Relaxed structures from a DFT study of these cases:
- MoCl5 adsorbed on a full inhibitor layer of trimethoxy(propyl)silane (bound by Si(nPr)(OMe)3 + H* → SiC5H13O2* + CH4O; 2.0 per nm²) on amorphous TiO2 with 4.1 OH per nm²
- the reaction MoCl5 → MoCl4* + Cl* at a full inhibitor layer of trimethoxy(propyl)silane (bound by Si(nPr)(OMe)3 + H* → SiC5H13O2* + CH4O; 2.0 per nm²) on amorphous TiO2 with 4.1 OH per nm²
- the reaction O-H* + MoCl5 → O-MoCl4* + HCl at a full inhibitor layer of trimethoxy(propyl)silane (bound by Si(nPr)(OMe)3 + H* → SiC5H13O2* + CH4O; 2.0 per nm²) on amorphous TiO2 with 4.1 OH per nm²
- the reaction O-[C5H13O2Si]* + MoCl5 → O-MoCl4* + [C5H13O2Si]Cl at a full inhibitor layer of trimethoxy(propyl)silane (bound by Si(nPr)(OMe)3 + H* → SiC5H13O2* + CH4O; 2.0 per nm²) on amorphous TiO2 with 4.1 OH per nm²
- MoCl5 adsorbed on a full inhibitor layer of trimethoxy(propyl)silane (bound by Si(nPr)(OMe)3 + H* → SiC5H13O2* + CH4O; 2.0 per nm²), less one molecule per cell, on amorphous TiO2 with 4.1 OH per nm²
- the reaction O-H* + MoCl5 → O-MoCl4* + HCl at a full inhibitor layer of trimethoxy(propyl)silane (bound by Si(nPr)(OMe)3 + H* → SiC5H13O2* + CH4O; 2.0 per nm²), less one molecule per cell, on amorphous TiO2 with 4.1 OH per nm²
- the reaction O-[C5H13O2Si]* + MoCl5 → O-MoCl4* + [C5H13O2Si]Cl* at a full inhibitor layer of trimethoxy(propyl)silane (bound by Si(nPr)(OMe)3 + H* → SiC5H13O2* + CH4O; 2.0 per nm²), less one molecule per cell, on amorphous TiO2 with 4.1 OH per nm²

They can include metastable forms and reference structures, such as a clean host or a free molecule. Learned potentials proposed many of the starting structures, and made any amorphous part.

A slab (C10Cl5H30MoO79Si2Ti36, net moment 1 μB), relaxed in r2SCAN+rVV10 with the first 47 atoms held:
163
Lattice="13 0 0 -6.5 11.2583 0 0 0 27.5" pbc="T T F"
O 7.145 3.862 6
O -3.152 5.491 6.403
O 4.19 3.112 6.476
O 3.922 0.177 6.751
Ti 8.773 4.061 6.781
O -2.293 8.465 6.923
O 9.6 2.466 7.042
Ti 5.65 3.967 7.069
Ti -2.344 6.75 7.476
Ti 3.905 1.723 7.724
O 5.365 5.664 7.66
Ti -2.189 10.043 7.885
O -0.652 6.258 7.987
Ti 9.406 1.253 8.396
O 8.118 4.448 8.43
O 4.618 8.38 8.356
O 4.009 11.092 8.418
O 5.609 2.754 8.466
O 7.615 0.843 8.588
O 2.293 1.978 8.579
O -0.467 9.516 8.633
O -3.709 9.711 8.83
Ti 5.281 6.845 9.042
O 4.681 0.531 9.054
O -3.212 6.684 9.059
O 7.301 7.459 9.077
O 1.489 4.777 9.332
O 6.505 10.214 9.357
Ti 4.756 9.804 9.48
Ti 6.247 1.338 9.596
Ti 8.244 5.801 9.605
Ti 0.101 5.889 9.558
Ti -5.105 9.102 9.731
O 9.809 2.031 9.945
O 3.756 6.204 9.909
Ti 1.299 1.832 10.098
Ti 0.307 9.35 10.187
O 2.165 9.78 10.227
O -0.526 1.768 10.281
O 6.402 5.481 10.282
O 0.693 7.411 10.531
Ti 2.87 4.807 10.566
O -1.097 5.112 10.661
O 4.293 3.589 10.766
O 5.373 8.192 10.752
O -0.17 11.157 10.923
O 1.778 0.325 10.963
O 6.776 2.575 11.061
O 8.903 5.027 11.149
Ti 10.992 1.415 11.198
O 1.808 3.085 11.339
O -1.387 8.979 11.262
O 4.373 10.716 11.274
O -4.387 8.755 11.429
Ti 5.803 4.27 11.46
Ti -2.453 4.935 11.832
Ti 2.655 10.138 11.963
O 10.709 3.042 12.143
O 1.976 5.522 12.104
O 8.752 0.709 12.167
Ti 1.513 7.299 12.293
Ti -2.831 8.566 12.324
O 4.703 5.599 12.424
Ti 5.083 7.518 12.36
O 3.123 8.134 12.388
O 0.917 9.352 12.418
O -2.454 6.752 12.519
Ti -0.76 10.44 12.6
Ti 2.147 0.078 12.727
Ti 7.442 1.867 12.68
O -2.691 10.607 12.724
O 6.816 7.003 12.941
O 11.918 1.159 13.094
Ti 1.901 3.399 13.212
O 6.368 3.862 13.302
O 6.239 0.755 13.456
O 5.462 8.99 13.462
O 2.189 1.648 13.573
O -5.545 10.331 13.633
O -2.185 4.743 13.78
O 0.446 6.848 13.817
Ti -1.43 2.98 13.868
H 0.181 5.917 13.902
O -1.187 9.139 13.945
O 0.286 3.663 13.952
Ti 7.327 8.365 13.977
Ti 5.347 10.8 13.998
O 8.416 2.577 14.109
O -3.769 8.165 14.056
O 3.5 10.54 14.144
O 3.261 4.033 14.246
Ti 4.812 4.932 14.254
Ti -2.935 6.414 14.419
H 7.12 0.341 14.905
O 4.47 6.628 14.87
O 8.535 5.58 14.983
Ti 7.534 4.094 15.075
Ti -0.374 8.223 15.221
O 1.443 8.772 15.208
O 10.841 2.404 15.38
O 7.859 0.298 15.54
O -1.631 6.847 15.542
O 6.766 8.003 15.648
O 5.905 4.508 15.695
O 5.922 11.145 15.672
Ti 9.122 1.804 15.777
Ti 2.602 9.97 15.783
H 2.276 1.17 16.001
H 1.022 2.364 16.074
H -3.917 9.844 16.1
Ti 5.12 7.557 16.315
O 4.061 8.953 16.343
O 8.248 3.132 16.532
C 1.519 1.592 16.671
O -0.686 9.145 16.779
O 9.775 0.374 16.886
Si 0.304 0.243 16.985
C -4.054 9.768 17.18
H 10.653 0.402 17.326
H 5.17 0.852 17.42
H -3.914 8.731 17.483
H 3.136 2.693 17.576
O -5.39 10.161 17.565
H 6.883 1.042 17.673
H -3.33 10.403 17.691
H 1.136 4.122 17.805
O 1.692 9.612 17.782
C 2.191 2.243 17.893
H 6.756 9.033 17.936
O 12.161 0.511 18.128
Cl 4.414 6.083 18.072
H -0.398 6.459 18.071
O 6.062 8.284 18.143
C 5.933 0.952 18.203
Si 0.052 9.437 18.187
Cl 7.946 5.936 18.304
H 5.689 3.104 18.36
H 1.323 6.822 18.407
C 1.323 3.323 18.527
H 2.46 1.486 18.64
H 3.566 9.432 18.629
H 0.351 2.936 18.842
C 0.306 6.851 18.813
C 2.572 9.753 18.927
C 5.704 2.223 19.006
C -0.553 10.942 19.067
O -0.059 8.173 19.202
H 2.596 10.795 19.246
H 1.814 3.765 19.396
C 12.34 0.382 19.545
H -1.547 10.736 19.481
H 4.762 2.189 19.56
Mo 6.36 7.088 19.572
H 6.507 2.365 19.732
H 0.269 6.217 19.698
H 2.22 9.114 19.736
H 0.35 0.672 19.841
H 5.658 10.61 19.853
H 0.093 11.096 19.94
H 11.624 1.042 20.033
Cl 8.018 8.26 20.567
Cl 6.006 5.197 20.78
Cl 4.796 8.163 20.944

A slab (C10Cl5H30MoO79Si2Ti36, net moment 1 μB), relaxed in r2SCAN+rVV10 with the first 47 atoms held:
163
Lattice="13 0 0 -6.5 11.2583 0 0 0 27.5" pbc="T T F"
O 7.145 3.862 6
O -3.152 5.491 6.403
O 4.19 3.112 6.476
O 3.922 0.177 6.751
Ti 8.773 4.061 6.781
O -2.293 8.465 6.923
O 9.6 2.466 7.042
Ti 5.65 3.967 7.069
Ti -2.344 6.75 7.476
Ti 3.905 1.723 7.724
O 5.365 5.664 7.66
Ti -2.189 10.043 7.885
O -0.652 6.258 7.987
Ti 9.406 1.253 8.396
O 8.118 4.448 8.43
O 4.618 8.38 8.356
O 4.009 11.092 8.418
O 5.609 2.754 8.466
O 7.615 0.843 8.588
O 2.293 1.978 8.579
O -0.467 9.516 8.633
O -3.709 9.711 8.83
Ti 5.281 6.845 9.042
O 4.681 0.531 9.054
O -3.212 6.684 9.059
O 7.301 7.459 9.077
O 1.489 4.777 9.332
O 6.505 10.214 9.357
Ti 4.756 9.804 9.48
Ti 6.247 1.338 9.596
Ti 8.244 5.801 9.605
Ti 0.101 5.889 9.558
Ti -5.105 9.102 9.731
O 9.809 2.031 9.945
O 3.756 6.204 9.909
Ti 1.299 1.832 10.098
Ti 0.307 9.35 10.187
O 2.165 9.78 10.227
O -0.526 1.768 10.281
O 6.402 5.481 10.282
O 0.693 7.411 10.531
Ti 2.87 4.807 10.566
O -1.097 5.112 10.661
O 4.293 3.589 10.766
O 5.373 8.192 10.752
O -0.17 11.157 10.923
O 1.778 0.325 10.963
O 6.774 2.575 11.061
O 8.901 5.027 11.149
Ti 10.991 1.413 11.197
O 1.81 3.079 11.348
O -1.385 8.978 11.264
O 4.376 10.714 11.279
O -4.388 8.744 11.427
Ti 5.802 4.272 11.461
Ti -2.454 4.933 11.831
Ti 2.653 10.136 11.964
O 10.701 3.041 12.142
O 1.974 5.523 12.101
O 8.75 0.708 12.162
Ti 1.514 7.297 12.292
Ti -2.831 8.563 12.32
O 4.702 5.598 12.432
Ti 5.085 7.512 12.357
O 3.123 8.132 12.387
O 0.918 9.351 12.418
O -2.451 6.749 12.519
Ti -0.76 10.438 12.601
Ti 2.153 0.092 12.728
Ti 7.441 1.861 12.677
O -2.692 10.604 12.722
O 6.821 7.005 12.927
O 11.916 1.164 13.084
Ti 1.897 3.395 13.222
O 6.371 3.865 13.303
O 6.237 0.753 13.456
O 5.46 8.984 13.46
O 2.185 1.649 13.605
O -5.547 10.334 13.605
O -2.194 4.738 13.78
O 0.442 6.841 13.813
Ti -1.437 2.977 13.867
O 0.277 3.667 13.948
H 0.174 5.91 13.892
Ti 7.339 8.375 13.949
O -1.178 9.147 13.957
Ti 5.334 10.797 13.975
O 8.409 2.561 14.117
O -3.761 8.167 14.05
O 3.492 10.538 14.134
O 3.258 4.044 14.246
Ti 4.82 4.926 14.263
Ti -2.941 6.409 14.417
H 7.119 0.325 14.908
O 4.511 6.621 14.9
O 8.524 5.574 14.972
Ti 7.535 4.079 15.078
Ti -0.367 8.209 15.216
O 1.455 8.754 15.203
O 10.834 2.393 15.378
O -1.634 6.84 15.534
O 7.851 0.28 15.55
O 6.807 8.032 15.632
O 5.914 11.15 15.642
O 5.901 4.464 15.702
Ti 9.116 1.789 15.784
Ti 2.605 9.957 15.783
H -3.882 10.013 15.963
H 2.172 1.549 16.127
H 0.743 2.535 16.287
Ti 5.173 7.588 16.313
O 4.083 8.962 16.335
O 8.254 3.125 16.539
C 1.327 1.756 16.792
O -0.656 9.105 16.796
O 9.765 0.358 16.891
Si 0.27 0.265 16.964
C -3.968 9.934 17.048
H 10.637 0.366 17.347
H -3.745 8.911 17.348
H 3.558 3.346 17.386
H 5.554 0.829 17.46
H 2.097 4.324 17.487
O -5.31 10.238 17.486
H -3.268 10.62 17.527
O 1.733 9.555 17.784
H -0.224 6.375 17.909
H 6.864 9.104 17.887
C 2.667 3.537 17.989
O 12.121 0.394 18.125
H 7.187 0.973 18.052
C 1.826 2.283 18.144
Cl 4.609 6.134 18.11
O 6.158 8.377 18.128
Cl 8.147 6.122 18.226
Si 0.102 9.337 18.202
H 1.475 6.763 18.324
C 6.15 0.863 18.381
H 5.878 3.001 18.63
H 3.617 9.412 18.615
H 2.411 1.509 18.657
C 0.445 6.738 18.697
H 0.97 2.497 18.793
C 2.616 9.698 18.926
H 2.997 3.921 18.955
C -0.505 10.8 19.145
C 5.763 2.081 19.206
O 0.032 8.022 19.156
H 2.612 10.734 19.267
H -1.551 10.629 19.423
C 12.315 0.305 19.543
H 4.727 2.019 19.547
H 0.397 6.048 19.539
Mo 6.542 7.193 19.54
H 2.288 9.032 19.724
H 0.375 0.242 19.791
H 5.319 10.667 19.915
H 11.884 1.19 20.009
H 6.396 2.163 20.093
H 0.042 10.849 20.094
Cl -4.827 8.422 20.513
Cl 6.308 5.27 20.734
Cl 4.956 8.169 20.961

A slab (C10Cl5H30MoO79Si2Ti36, net moment 1 μB), relaxed in r2SCAN+rVV10 with the first 47 atoms held:
163
Lattice="13 0 0 -6.5 11.2583 0 0 0 27.5" pbc="T T F"
O 7.145 3.862 6
O -3.152 5.491 6.403
O 4.19 3.112 6.476
O 3.922 0.177 6.751
Ti 8.773 4.061 6.781
O -2.293 8.465 6.923
O 9.6 2.466 7.042
Ti 5.65 3.967 7.069
Ti -2.344 6.75 7.476
Ti 3.905 1.723 7.724
O 5.365 5.664 7.66
Ti -2.189 10.043 7.885
O -0.652 6.258 7.987
Ti 9.406 1.253 8.396
O 8.118 4.448 8.43
O 4.618 8.38 8.356
O 4.009 11.092 8.418
O 5.609 2.754 8.466
O 7.615 0.843 8.588
O 2.293 1.978 8.579
O -0.467 9.516 8.633
O -3.709 9.711 8.83
Ti 5.281 6.845 9.042
O 4.681 0.531 9.054
O -3.212 6.684 9.059
O 7.301 7.459 9.077
O 1.489 4.777 9.332
O 6.505 10.214 9.357
Ti 4.756 9.804 9.48
Ti 6.247 1.338 9.596
Ti 8.244 5.801 9.605
Ti 0.101 5.889 9.558
Ti -5.105 9.102 9.731
O 9.809 2.031 9.945
O 3.756 6.204 9.909
Ti 1.299 1.832 10.098
Ti 0.307 9.35 10.187
O 2.165 9.78 10.227
O -0.526 1.768 10.281
O 6.402 5.481 10.282
O 0.693 7.411 10.531
Ti 2.87 4.807 10.566
O -1.097 5.112 10.661
O 4.293 3.589 10.766
O 5.373 8.192 10.752
O -0.17 11.157 10.923
O 1.778 0.325 10.963
O 6.784 2.581 11.07
Ti 10.992 1.42 11.2
O 8.896 5.036 11.152
O 1.812 3.08 11.344
O -1.344 8.968 11.339
O 4.39 10.714 11.275
O -4.422 8.741 11.419
Ti 5.799 4.271 11.453
Ti -2.455 4.943 11.828
Ti 2.678 10.123 11.947
O 10.69 3.058 12.14
O 1.974 5.529 12.104
O 8.797 0.7 12.176
Ti 1.538 7.307 12.255
Ti -2.879 8.555 12.288
O 4.688 5.618 12.368
Ti 5.101 7.534 12.384
O 3.143 8.153 12.36
O 0.955 9.331 12.433
O -2.462 6.761 12.503
Ti 2.187 0.077 12.731
Ti 7.464 1.826 12.655
Ti -0.724 10.368 12.691
O -2.675 10.518 12.8
O 6.825 7.018 12.952
O 11.931 1.199 13.052
Ti 1.9 3.374 13.218
O 6.295 3.908 13.324
O 6.26 0.743 13.451
O 5.48 9.005 13.507
O 2.222 1.63 13.605
O -5.54 10.351 13.599
O -2.171 4.775 13.777
O 0.414 6.897 13.768
Ti -1.426 3.011 13.853
O 0.296 3.666 13.938
H 0.371 5.957 14.017
O -3.75 8.202 14.012
Ti 7.333 8.387 13.996
Ti 5.414 10.862 13.984
O 8.368 2.625 14.083
O 3.241 4.055 14.239
Ti 4.761 4.99 14.201
O -0.932 9.247 14.2
O 3.553 10.574 14.2
Ti -2.977 6.425 14.392
O 4.386 6.735 14.669
H 7.184 0.34 14.895
O 8.484 5.612 14.91
Ti 7.451 4.153 15.024
O 10.793 2.443 15.332
Ti -0.089 8.121 15.318
O 1.517 8.897 15.447
O 7.912 0.363 15.543
O 12.473 0.106 15.588
O -1.808 6.946 15.608
O 5.858 4.69 15.685
O 6.833 8.002 15.669
Ti 9.083 1.903 15.763
Ti 2.799 10.118 15.876
H -3.598 9.697 15.98
H 2.967 0.214 16.111
Ti 5.112 7.586 16.134
H 1.676 2.287 16.179
O 4.198 9.109 16.442
O 8.149 3.214 16.496
Cl 0.786 6.072 16.627
C -3.732 10.543 16.657
O 9.811 0.503 16.912
Si 0.321 0.394 16.97
H 0.246 2.843 17.022
C 1.044 2.092 17.052
O -0.692 8.452 17.175
O -5.047 10.515 17.204
H 6.669 0.603 17.333
H 10.676 0.452 17.399
Cl -2.013 4.685 17.503
H -3.009 10.449 17.469
H 3.097 3.88 17.617
H 5.361 5.706 17.618
O 5.018 6.61 17.643
Mo -1.388 6.909 17.73
H 2.427 7.774 17.818
O 12.177 0.205 18.141
O 1.939 9.745 18.151
C 1.874 2.242 18.341
Cl -3.475 7.598 18.325
C 6.463 0.538 18.403
H 2.662 1.482 18.358
H 5.121 2.209 18.374
C 2.5 3.622 18.496
H -0.858 11.072 18.497
H 1.734 4.39 18.606
C 2.439 8.476 18.644
H 6.769 2.658 18.712
H 8.929 2.403 18.825
C 6.01 1.905 18.938
H 5.818 9.509 18.858
H 3.458 8.595 19.011
H 1.238 2.035 19.21
C 5.765 10.534 19.232
Si 1.388 10.92 19.204
H 10.542 1.993 19.438
H 3.148 3.663 19.374
H 1.793 8.103 19.435
C 9.471 1.912 19.634
O 9.139 0.535 19.745
H 4.87 10.663 19.838
H 6.653 10.74 19.83
Cl -0.643 6.7 19.86
C 5.69 1.922 20.426
H 9.243 2.421 20.573
H 4.926 1.182 20.675
H 5.326 2.903 20.736
Cl 0.691 9.933 20.876
H 6.571 1.691 21.03
